Relaxed structures: P4/mmm Sr2Nb5O9(001) on Fm-3m Au(100)

1 cell of Sr2Nb5O9(001) on 2 of Au(100), with [010] along [001]; the film is strained by −0.7% and −0.7% in the plane and +0.5% along its normal. The learned potential PET-MAD placed the film on the substrate, for up to three pairs of terminations. DFT then relaxed up to 6 Å on each side of the interface, with the rest of the substrate held and the rest of the film rigid, and the same atoms of each slab alone.

The interface (12 Au, 5 Nb, 9 O and 2 Sr atoms), relaxed in r2SCAN+rVV10:
28
Lattice="2.9074 2.9074 0 -2.9074 2.9074 0 0 0 38.4" pbc="T T F"
Au -1.451 4.355 7.555
Au 1.456 4.355 7.555
Au 0.001 2.9 9.592
Au 0.001 5.807 9.592
Au -1.447 1.457 11.659
Au -1.447 4.364 11.659
Au 0.007 0.007 13.685
Au 0.005 2.913 13.688
Au -1.453 1.458 15.717
Au 1.461 1.465 15.716
Au 0.009 0.015 17.805
Au -0.004 2.909 17.788
Sr 1.501 1.508 20.494
O 1.144 4.063 20.755
Nb 1.324 4.239 22.605
O -0.19 2.725 22.707
O 2.748 2.757 22.676
Sr 1.304 1.31 24.601
O 1.215 4.135 24.604
O -0.211 2.709 26.519
O 2.698 2.709 26.518
Nb 1.245 4.162 26.661
O 1.245 1.253 28.579
Nb -0.21 2.709 28.713
Nb 2.703 2.704 28.711
Nb 1.246 4.169 30.66
O -0.211 2.713 30.777
O 2.7 2.711 30.777

The strained slab of P4/mmm Sr2Nb5O9(001) alone (5 Nb, 9 O and 2 Sr atoms), relaxed in r2SCAN+rVV10:
16
Lattice="2.9074 2.9074 0 -2.9074 2.9074 0 0 0 24" pbc="T T F"
O 1.233 4.133 6.954
Sr 1.29 1.293 7.251
O -0.191 2.714 8.896
Nb 1.276 4.181 8.897
O -0.175 5.637 8.892
O 1.251 4.153 10.859
Sr 1.246 1.254 11.108
O -0.21 2.699 12.808
O 2.699 2.699 12.807
Nb 1.246 4.152 12.95
O -1.662 4.151 14.868
Nb -0.209 2.699 15.002
Nb -0.204 5.602 15
Nb 1.247 4.159 16.949
O -0.211 2.703 17.066
O 2.7 2.701 17.066

The interface (12 Au, 5 Nb, 9 O and 2 Sr atoms), relaxed in r2SCAN+rVV10:
28
Lattice="2.9074 2.9074 0 -2.9074 2.9074 0 0 0 38.4" pbc="T T F"
Au -1.451 4.355 7.61
Au 1.456 4.355 7.61
Au 0.001 2.9 9.647
Au 0.001 5.807 9.647
Au -1.447 1.457 11.715
Au -1.447 4.364 11.715
Au -2.89 2.902 13.729
Au 0.017 2.902 13.752
Au -1.421 1.434 15.772
Au -1.424 4.345 15.772
Au -2.864 2.878 17.821
Au 0.041 2.88 17.843
O -1.321 1.342 20.632
Nb -2.775 2.795 20.581
O -1.32 4.247 20.631
Nb -1.325 1.345 22.671
Nb -1.321 4.248 22.67
O 0.134 2.794 22.75
Nb -2.774 2.793 24.691
O -1.319 1.341 24.856
O -1.32 4.247 24.856
Sr 0.143 2.801 26.577
O -2.782 2.785 26.802
O -1.315 1.346 28.764
Nb -2.771 2.798 28.76
O -1.321 4.246 28.765
Sr 0.15 2.809 30.402
O 0.112 5.678 30.72

The strained slab of P4/mmm Sr2Nb5O9(001) alone (5 Nb, 9 O and 2 Sr atoms), relaxed in r2SCAN+rVV10:
16
Lattice="2.9074 2.9074 0 -2.9074 2.9074 0 0 0 24" pbc="T T F"
O -1.286 1.305 6.957
Nb -2.74 2.759 7.044
O -1.287 4.213 6.957
Nb -1.286 1.305 9.014
Nb -1.286 4.213 9.014
O 0.167 2.758 9.11
Nb -2.741 2.757 11.058
O -1.286 1.305 11.192
O -1.288 4.211 11.192
Sr 0.175 2.766 12.918
O 0.157 5.656 13.143
O -1.283 1.311 15.106
Nb -2.739 2.762 15.101
O -1.289 4.21 15.106
Sr 0.182 2.773 16.744
O 0.144 5.642 17.062
